Relaxed structures: Cs2K2OsO4

Films of Cs2K2OsO4 with (010) faces were cut to different thicknesses. Each has the bulk's composition, and bare surfaces. Indices refer to the conventional cell of the ordered crystal (C2/m). The in-plane lattice was held at the bulk's, and all atoms relaxed.

Cs2K2OsO4 (C2/m), spin-polarized, relaxed in PBEsol:
{"group": "C2/m", "cell": {"a": 9.327, "b": 6.387, "c": 6.686, "beta": 103.32}, "sites": [["Cs", "4i", 0.1937, 0, 0.5852], ["K", "4i", 0.1306, 0.5, 0.8906], ["O", "8j", 0.0931, 0.2093, 0.1852], ["Os", "2a", 0, 0, 0]]}

The (010) surface of Cs2K2OsO4 (C2/m), 6.4 Å film, spin-polarized, relaxed in HSE06:
18
Lattice="6.7972 -0.0592 0 -2.2589 9.2148 0 0 0 18.8671" pbc="T T F"
Cs 1.697 2.791 7.042
Cs 2.841 6.365 7.042
O 4.492 3.787 7.177
O 0.046 5.368 7.177
K 5.119 1.386 8.217
K -0.581 7.77 8.217
Os -1.129 4.607 8.373
O 0.863 0.971 9.058
O 3.675 8.185 9.058
O 4.805 3.577 9.809
O -0.266 5.578 9.809
Os 0 0 10.494
K 0.549 3.163 10.65
K 3.99 5.993 10.65
O 1.176 0.761 11.69
O 3.362 8.395 11.69
Cs 3.971 1.757 11.825
Cs 0.567 7.398 11.825

The (010) surface of Cs2K2OsO4 (C2/m), 6.4 Å film, spin-polarized, relaxed in PBEsol:
18
Lattice="6.6869 -0.0035 0 -2.1487 9.0765 0 0 0 18.8671" pbc="T T F"
Cs 1.66 2.776 7.019
Cs 2.878 6.297 7.019
O 4.425 3.787 7.178
O 0.113 5.286 7.178
K 5.009 1.411 8.224
K -0.471 7.662 8.224
Os -1.074 4.538 8.389
O 0.858 0.981 9.053
O 3.681 8.092 9.053
O 4.755 3.554 9.814
O -0.217 5.519 9.814
Os 0 0 10.478
K 0.603 3.123 10.643
K 3.935 5.95 10.643
O 1.187 0.748 11.689
O 3.351 8.325 11.689
Cs 3.953 1.758 11.848
Cs 0.586 7.315 11.848

The (010) surface of Cs2K2OsO4 (C2/m), 6.4 Å film, spin-polarized, relaxed in r2SCAN:
18
Lattice="6.7578 0.0497 0 -2.0992 9.0965 0 0 0 18.8671" pbc="T T F"
Cs 1.759 2.783 7.04
Cs 2.899 6.363 7.04
O 4.538 3.828 7.121
O 0.121 5.318 7.121
K 5.118 1.459 8.207
K -0.46 7.687 8.207
Os -1.05 4.548 8.336
O 0.885 0.967 9.096
O 3.773 8.179 9.096
O 4.823 3.631 9.771
O -0.164 5.515 9.771
Os 0 0 10.531
K 0.59 3.139 10.661
K 4.069 6.007 10.661
O 1.171 0.77 11.746
O 3.488 8.377 11.746
Cs 3.949 1.815 11.827
Cs 0.71 7.331 11.827

The (010) surface of Cs2K2OsO4 (C2/m), 9.6 Å film, spin-polarized, relaxed in HSE06:
27
Lattice="6.7972 -0.0592 0 -2.2589 9.2148 0 0 0 22.0606" pbc="T T F"
O 4.973 3.334 6.586
O -0.435 5.822 6.586
Cs 2.464 2.733 7.365
Cs 2.075 6.423 7.365
Os -1.129 4.607 7.763
K 5.797 1.375 8.18
K -1.259 7.781 8.18
O 4.763 3.581 9.189
O -0.225 5.575 9.189
O 1.072 0.784 9.684
O 3.466 8.372 9.684
Os 0 0 11.03
Cs 3.46 1.816 11.03
K -0.017 3.554 11.03
K 4.555 5.601 11.03
Cs 1.078 7.34 11.03
O 1.072 0.784 12.376
O 3.466 8.372 12.376
O 4.763 3.581 12.872
O -0.225 5.575 12.872
K 5.797 1.375 13.88
K -1.259 7.781 13.88
Os -1.129 4.607 14.298
Cs 2.464 2.733 14.696
Cs 2.075 6.423 14.696
O 4.973 3.334 15.475
O -0.435 5.822 15.475

The (010) surface of Cs2K2OsO4 (C2/m), 9.6 Å film, spin-polarized, relaxed in PBEsol:
27
Lattice="6.6869 -0.0035 0 -2.1487 9.0765 0 0 0 22.0606" pbc="T T F"
O 4.832 3.377 6.628
O -0.294 5.696 6.628
Cs 2.341 2.734 7.485
Cs 2.197 6.34 7.485
Os -1.074 4.538 7.814
K 5.638 1.381 8.205
K -1.1 7.693 8.205
O 4.653 3.615 9.226
O -0.114 5.458 9.226
O 1.047 0.845 9.672
O 3.491 8.229 9.672
Os 0 0 11.03
Cs 3.406 1.813 11.03
K 0.01 3.447 11.03
K 4.528 5.626 11.03
Cs 1.132 7.26 11.03
O 1.047 0.845 12.389
O 3.491 8.229 12.389
O 4.653 3.615 12.834
O -0.114 5.458 12.834
K 5.638 1.381 13.856
K -1.1 7.693 13.856
Os -1.074 4.538 14.247
Cs 2.341 2.734 14.576
Cs 2.197 6.34 14.576
O 4.832 3.377 15.433
O -0.294 5.696 15.433

The (010) surface of Cs2K2OsO4 (C2/m), 9.6 Å film, spin-polarized, relaxed in r2SCAN:
27
Lattice="6.7578 0.0497 0 -2.0992 9.0965 0 0 0 22.0606" pbc="T T F"
O 4.906 3.451 6.594
O -0.248 5.696 6.594
Cs 2.388 2.751 7.409
Cs 2.27 6.395 7.409
Os -1.05 4.548 7.788
K 5.725 1.449 8.169
K -1.067 7.698 8.169
O 4.753 3.664 9.213
O -0.095 5.482 9.213
O 1.061 0.814 9.676
O 3.598 8.333 9.676
Os 0 0 11.03
Cs 3.462 1.875 11.03
K 0.037 3.471 11.03
K 4.622 5.676 11.03
Cs 1.197 7.272 11.03
O 1.061 0.814 12.385
O 3.598 8.333 12.385
O 4.753 3.664 12.848
O -0.095 5.482 12.848
K 5.725 1.449 13.892
K -1.067 7.698 13.892
Os -1.05 4.548 14.272
Cs 2.388 2.751 14.652
Cs 2.27 6.395 14.652
O 4.906 3.451 15.467
O -0.248 5.696 15.467

The (010) surface of Cs2K2OsO4 (C2/m), 12.8 Å film, spin-polarized, relaxed in HSE06:
36
Lattice="6.7972 -0.0592 0 -2.2589 9.2148 0 0 0 25.2542" pbc="T T F"
O 4.855 3.422 6.647
O -0.316 5.734 6.647
Cs 2.336 2.748 7.394
Cs 2.202 6.408 7.394
Os -1.129 4.607 7.835
K 5.72 1.372 8.111
K -1.181 7.784 8.111
O 4.737 3.607 9.263
O -0.198 5.549 9.263
O 1.053 0.816 9.546
O 3.485 8.339 9.546
Os 0 0 10.917
Cs 3.483 1.787 10.987
Cs 1.055 7.369 10.987
K -0.064 3.466 11.056
K 4.602 5.69 11.056
O 1.013 0.866 12.224
O 3.525 8.29 12.224
O 4.654 3.682 13.03
O -0.116 5.473 13.03
K 5.732 1.082 14.198
K -1.193 8.073 14.198
Cs 2.185 2.761 14.268
Os -1.129 4.607 14.337
Cs 2.354 6.394 14.268
O 4.614 3.732 15.708
O -0.076 5.424 15.708
O 0.931 0.941 15.991
O 3.607 8.214 15.991
K -0.052 3.176 17.143
K 4.59 5.979 17.143
Os 0 0 17.419
Cs 3.332 1.801 17.86
Cs 1.206 7.355 17.86
O 0.813 1.127 18.607
O 3.725 8.029 18.607

The (010) surface of Cs2K2OsO4 (C2/m), 12.8 Å film, spin-polarized, relaxed in PBEsol:
36
Lattice="6.6869 -0.0035 0 -2.1487 9.0765 0 0 0 25.2542" pbc="T T F"
O 4.735 3.46 6.694
O -0.197 5.613 6.694
Cs 2.253 2.752 7.514
Cs 2.286 6.321 7.514
Os -1.074 4.538 7.895
K 5.593 1.395 8.144
K -1.054 7.678 8.144
O 4.644 3.624 9.315
O -0.106 5.449 9.315
O 1.047 0.84 9.564
O 3.491 8.233 9.564
Os 0 0 10.935
Cs 3.449 1.783 11.017
Cs 1.089 7.29 11.017
K -0.026 3.397 11.082
K 4.564 5.677 11.082
O 1.016 0.871 12.251
O 3.522 8.202 12.251
O 4.596 3.664 13.003
O -0.058 5.409 13.003
K 5.638 1.138 14.172
Cs 2.163 2.752 14.237
Cs 2.375 6.321 14.237
K -1.1 7.935 14.172
Os -1.074 4.538 14.319
O 4.566 3.695 15.69
O -0.028 5.378 15.69
O 0.968 0.911 15.939
O 3.57 8.162 15.939
K 0.02 3.14 17.11
K 4.518 5.933 17.11
Os 0 0 17.359
Cs 3.36 1.782 17.74
Cs 1.178 7.291 17.74
O 0.878 1.074 18.56
O 3.661 7.999 18.56

The (010) surface of Cs2K2OsO4 (C2/m), 12.8 Å film, spin-polarized, relaxed in r2SCAN:
36
Lattice="6.7578 0.0497 0 -2.0992 9.0965 0 0 0 25.2542" pbc="T T F"
O 4.756 3.582 6.674
O -0.098 5.564 6.674
Cs 2.223 2.776 7.412
Cs 2.435 6.371 7.412
Os -1.05 4.548 7.879
K 5.626 1.459 8.108
K -0.968 7.688 8.108
O 4.727 3.698 9.307
O -0.068 5.449 9.307
O 1.045 0.839 9.528
O 3.614 8.307 9.528
Os 0 0 10.907
Cs 3.487 1.841 10.987
Cs 1.171 7.306 10.987
K -0.007 3.402 11.08
K 4.666 5.744 11.08
O 1.017 0.873 12.222
O 3.642 8.273 12.222
O 4.692 3.725 13.033
O -0.033 5.421 13.033
K 5.715 1.196 14.174
K -1.057 7.951 14.174
Cs 2.221 2.757 14.267
Os -1.05 4.548 14.347
Cs 2.438 6.389 14.267
O 4.663 3.759 15.726
O -0.005 5.388 15.726
O 0.981 0.9 15.947
O 3.677 8.246 15.947
K 0.082 3.139 17.146
K 4.577 6.007 17.146
Os 0 0 17.375
Cs 3.485 1.822 17.842
Cs 1.174 7.324 17.842
O 0.952 1.016 18.58
O 3.707 8.13 18.58
